Computed properties of Fr2HfH6 (P-3m1)

Fr2HfH6 was modelled from Fr2HfF6 (P-3m1; itself a constructed crystal) by replacing F by H.

Structure relaxed by HSE06 in the program VASP. Also run on that structure: r2SCAN+rVV10 (VASP). Relaxed separately: r2SCAN (VASP) and the machine-learned potential PET-MAD-S 1.6.

Computing times, on virtual CPUs of a shared AMD EPYC server
Method | k-points | One run
HSE06 (VASP) | 3×3×3 | 6.1 min on 4 CPUs
r2SCAN (VASP) | 5×5×5 | 5.2 min on 1 CPU
r2SCAN+rVV10 (VASP) | 5×5×5 | 13 min on 1 CPU
r2SCAN0 (VASP) | 3×3×3 | 3.9 min on 4 CPUs
HSE06+BSE (VASP) | 4×4×4 | 7.3 min on 16 CPUs
PET-MAD-S 1.6 | n/a | under 1 s on 1 CPU
One run is the wall time to compute the 9-atom cell from scratch, at fixed geometry with those k-points, plus any analysis of its bands, orbitals and charges, which differs between methods. Semilocal runs correct the energies, forces and stresses of HSE06 (VASP) for a coarse k-mesh, and a single run's time leaves them out. The time of a method with +BSE in its name includes its semilocal bands and screening, but not the run whose gap it borrows.

The HSE06 k-mesh is coarse, which can put its gap about 0.05 eV off.

Trigonal, P-3m1 (No. 164), with a = 6.550 Å, c = 5.157 Å
H 6i (0.1455, 0.2911, 0.205)
Hf 1a (0, 0, 0)
Fr 2d (2/3, 1/3, 0.300)

Hf has 6 H at 1.96 Å.

Band gap (eV): HSE06 gives 3.33, r2SCAN gives 2.49, r2SCAN+rVV10 gives 2.50
Formation energy (eV/atom): HSE06 gives −0.119, r2SCAN gives −0.175, PET-MAD-S 1.6 gives −0.119
Volume per atom (Å³): HSE06 gives 21.29, r2SCAN gives 20.86, PET-MAD-S 1.6 gives 21.74
Bulk modulus (GPa): PET-MAD-S 1.6 gives 11
Harmonic-mean hole mass (m_e): r2SCAN gives 0.96

In HSE06 the gap is direct; the valence edge is mainly H s and Hf p; the conduction edge is mainly Hf d. PBEsol in the program VASP disagrees on the harmonic-mean hole mass, giving 0.65 m_e. SG4 in the program VASP disagrees on the harmonic-mean hole mass, giving 0.66 m_e. Excitons were added by the Bethe-Salpeter equation (HSE06+BSE, in VASP), on r2SCAN bands moved rigidly to the gap of HSE06. In tests, such excitons' binding energies lay 10 to 90% above those of published calculations. The ions are held still. In a polar crystal their screening weakens the real binding, at times severalfold if it is well under 1 eV. HSE06's gap is often 1 to 3 eV too narrow in a wide-gap crystal, and about 1 eV in a thin film, which puts the excitons too low by as much, and an index up to 15% too high. In HSE06+BSE, the lowest direct exciton's binding energy is 1.51 eV and the lowest bright exciton's energy is 1.82 eV. The binding energy counts from the smallest direct gap, and that exciton is bright.

At 0 K, PET-MAD-S 1.6 finds it unstable, with imaginary vibration at the zone centre (down to 185i cm⁻¹).